Relaxed structures: Fddd Ag2SO4(001) on R-3m Ba3V2O8(0001)

1 cell of Ag2SO4(001) on 1 of Ba3V2O8(0001), with [1-10] along [1-210]; the film is strained by −0.4% and −1.9% in the plane and +1.5% along its normal. The learned potential PET-MAD placed the film on the substrate, for up to three pairs of terminations. DFT then relaxed up to 6 Å on each side of the interface, with the rest of the substrate held and the rest of the film rigid, and the same atoms of each slab alone.

The interface (12 Ag, 9 Ba, 48 O, 6 S and 6 V atoms), relaxed in r2SCAN+rVV10:
81
Lattice="5.7508 0 0 -2.8754 4.9803 0 0 0 53.76" pbc="T T F"
Ba -2.87 4.979 6.944
O 2.853 0.064 7.392
O 4.268 2.442 7.402
O 1.503 2.477 7.406
V 2.876 1.658 7.994
O 2.874 4.974 9.41
Ba 0.001 3.327 9.483
O 2.877 1.642 9.706
V 0 0 11.121
O 0 1.615 11.687
O -1.476 4.173 11.687
O 1.476 4.173 11.687
Ba 2.875 1.66 12.262
Ba 0 3.32 13.893
O 1.399 0.808 14.467
O 4.352 0.808 14.467
O 2.875 3.365 14.467
V 0 0 15.051
O 0 3.32 16.496
Ba 2.875 1.66 16.625
O 0 0 16.754
V 0 3.32 18.199
O -1.399 2.512 18.783
O 1.399 2.512 18.783
O 0 4.936 18.783
Ba 0 0 19.357
Ba 2.875 1.66 20.988
O 0 1.705 21.563
O -1.399 4.128 21.563
O 1.399 4.128 21.563
V 0 3.32 22.126
O 2.793 1.482 23.649
Ba 0.044 0.121 23.788
O -0.025 3.239 23.824
V 2.879 1.685 25.351
O 2.905 3.327 25.795
O 4.288 0.94 25.969
O 1.516 0.951 26.089
Ba 0.012 3.374 26.308
O 1.231 3.623 28.846
O -1.201 3.413 28.854
Ag 0.071 0.252 29.347
Ag 2.837 1.81 29.387
S 0.018 3.519 29.718
O 0.14 2.291 30.536
O -0.1 4.741 30.542
O 3.064 2.343 31.875
O 2.726 4.727 31.866
S 2.894 3.539 32.736
Ag 2.967 0.231 32.887
Ag -0.055 1.863 32.882
O 1.692 3.386 33.613
O -1.656 3.696 33.614
O 3.135 0.866 35.174
O -0.215 1.252 35.174
S 4.336 1.057 36.033
Ag 1.532 2.682 35.999
Ag -1.487 4.41 35.995
O 4.121 2.247 36.892
O 1.677 4.847 36.89
O 1.238 2.248 38.356
O -1.195 4.85 38.355
S 1.459 1.058 39.214
Ag -1.337 2.688 39.25
Ag 1.383 4.409 39.25
O 0.26 0.86 40.073
O 2.659 1.257 40.072
O -1.178 3.356 41.578
O 1.222 3.742 41.578
S 0.023 3.547 42.438
Ag 0.059 0.168 42.469
Ag 2.851 1.945 42.462
O 0.239 2.355 43.292
O -0.191 4.737 43.297
O 3.124 2.348 44.878
O 2.687 4.752 44.884
Ag 2.882 0.182 45.701
Ag 0.054 1.945 45.703
S 2.907 3.548 45.751
O 1.698 3.349 46.588
O -1.633 3.746 46.584

The strained slab of Fddd Ag2SO4(001) alone (12 Ag, 24 O and 6 S atoms), relaxed in r2SCAN+rVV10:
42
Lattice="5.7508 0 0 -2.8754 4.9803 0 0 0 32" pbc="T T F"
O -1.175 3.331 7.066
O 1.219 3.827 7.071
S 0.02 3.581 7.906
Ag -0.012 0.221 7.952
Ag 2.922 1.968 7.951
O 0.29 2.39 8.78
O -0.255 4.776 8.774
O 3.139 2.392 10.331
O 2.644 4.764 10.329
Ag 2.952 0.207 11.185
Ag -0.044 1.969 11.188
S 2.892 3.579 11.19
O 1.696 3.36 12.049
O -1.662 3.798 12.048
O 3.133 0.899 13.559
O -0.217 1.285 13.558
S 4.334 1.091 14.418
Ag 1.531 2.716 14.383
Ag -1.489 4.443 14.38
O 4.12 2.281 15.276
O 1.675 4.88 15.274
O 1.237 2.281 16.741
O -1.197 4.883 16.739
S 1.458 1.092 17.598
Ag -1.339 2.721 17.634
Ag 1.382 4.442 17.634
O 0.259 0.894 18.457
O 2.658 1.29 18.456
O -1.18 3.389 19.963
O 1.221 3.775 19.962
Ag 2.849 1.978 20.847
S 0.021 3.58 20.823
Ag 0.058 0.201 20.854
O 0.237 2.388 21.677
O -0.192 4.77 21.681
O 3.122 2.381 23.263
O 2.685 4.785 23.268
Ag 2.881 0.215 24.086
Ag 0.052 1.978 24.087
S 2.905 3.581 24.136
O 1.697 3.382 24.972
O -1.635 3.78 24.969
